Relaxed structures: W(110) on TiC(001) (rock salt structure)

The metal film is strained to fit the substrate, and the learned potential PET-MAD placed it. DFT then relaxed the substrate's upper half and the film's two nearest planes, with the rest of the film rigid.

The substrate's slab alone (36 C and 36 Ti atoms), relaxed in r2SCAN+rVV10:
72
Lattice="3.0553 6.1106 0 -12.2212 3.0553 0 0 0 26.5126" pbc="T T F"
C -4.583 1.527 5.5
C -1.527 1.527 5.5
C -10.693 4.582 5.5
C -7.638 4.582 5.5
C -4.583 4.582 5.5
C -1.527 4.582 5.5
C 1.528 4.582 5.5
C -7.638 7.637 5.5
C -4.583 7.637 5.5
Ti 0 0 5.599
Ti -9.166 3.055 5.599
Ti -6.11 3.055 5.599
Ti -3.055 3.055 5.599
Ti 0 3.055 5.599
Ti -9.166 6.11 5.599
Ti -6.11 6.11 5.599
Ti -3.055 6.11 5.599
Ti 0 6.11 5.599
C 0 0 7.687
Ti -4.583 1.528 7.687
Ti -1.528 1.528 7.687
C -9.166 3.055 7.687
C -6.111 3.055 7.687
C -3.055 3.055 7.687
C 0 3.055 7.687
Ti -10.694 4.583 7.687
Ti -7.638 4.583 7.687
Ti -4.583 4.583 7.687
Ti -1.528 4.583 7.687
Ti 1.528 4.583 7.687
C -9.166 6.111 7.687
C -6.111 6.111 7.687
C -3.055 6.111 7.687
C 0 6.111 7.687
Ti -7.638 7.638 7.687
Ti -4.583 7.638 7.687
Ti 0 0 9.824
C -4.583 1.528 9.842
C -1.528 1.528 9.842
Ti -9.166 3.055 9.824
Ti -6.111 3.055 9.824
Ti -3.055 3.055 9.824
Ti 0 3.055 9.824
C -10.693 4.583 9.842
C -7.638 4.583 9.842
C -4.583 4.583 9.842
C -1.528 4.583 9.842
C 1.528 4.583 9.842
Ti -9.166 6.111 9.824
Ti -6.111 6.111 9.824
Ti -3.055 6.111 9.824
Ti 0 6.111 9.824
C -7.638 7.638 9.842
C -4.583 7.638 9.842
Ti -4.583 1.527 11.925
Ti -1.527 1.527 11.925
Ti -10.693 4.583 11.925
Ti -7.638 4.583 11.925
Ti -4.583 4.583 11.925
Ti -1.528 4.583 11.925
Ti 1.528 4.583 11.925
Ti -7.638 7.638 11.925
Ti -4.583 7.638 11.925
C 0 0.001 12.029
C -9.166 3.056 12.029
C -6.111 3.056 12.029
C -3.056 3.056 12.029
C 0 3.056 12.029
C -9.166 6.112 12.029
C -6.111 6.112 12.029
C -3.056 6.112 12.029
C 0 6.112 12.029

The strained film alone (48 W atoms), relaxed in r2SCAN+rVV10:
48
Lattice="3.0553 6.1106 0 -12.2212 3.0553 0 0 0 26.5126" pbc="T T F"
W 0.73 2.091 14.361
W -2.325 2.854 14.361
W -5.38 3.618 14.361
W -8.435 4.382 14.361
W -0.288 4.637 14.361
W -3.343 5.401 14.361
W -6.399 6.164 14.361
W 1.749 6.419 14.361
W -9.454 6.928 14.361
W -1.306 7.183 14.361
W -4.362 7.947 14.361
W -7.417 8.71 14.361
W -0.793 2.471 16.533
W -3.848 3.235 16.533
W -6.903 3.999 16.533
W 1.244 4.253 16.533
W -9.958 4.762 16.533
W -1.811 5.017 16.533
W -4.866 5.781 16.533
W -7.922 6.545 16.533
W 0.226 6.799 16.533
W -2.829 7.563 16.533
W -5.885 8.327 16.533
W -8.94 9.091 16.533
W 0.735 2.089 18.79
W -2.32 2.852 18.79
W -5.376 3.616 18.79
W -8.431 4.38 18.79
W -0.284 4.635 18.79
W -3.339 5.398 18.79
W -6.394 6.162 18.79
W 1.753 6.417 18.79
W -9.449 6.926 18.79
W -1.302 7.181 18.79
W -4.357 7.945 18.79
W -7.413 8.708 18.79
W -0.793 2.47 21.025
W -3.848 3.234 21.025
W -6.903 3.998 21.025
W 1.244 4.253 21.025
W -9.959 4.762 21.025
W -1.811 5.017 21.025
W -4.866 5.78 21.025
W -7.922 6.544 21.025
W 0.226 6.799 21.025
W -2.83 7.563 21.025
W -5.885 8.326 21.025
W -8.94 9.09 21.025
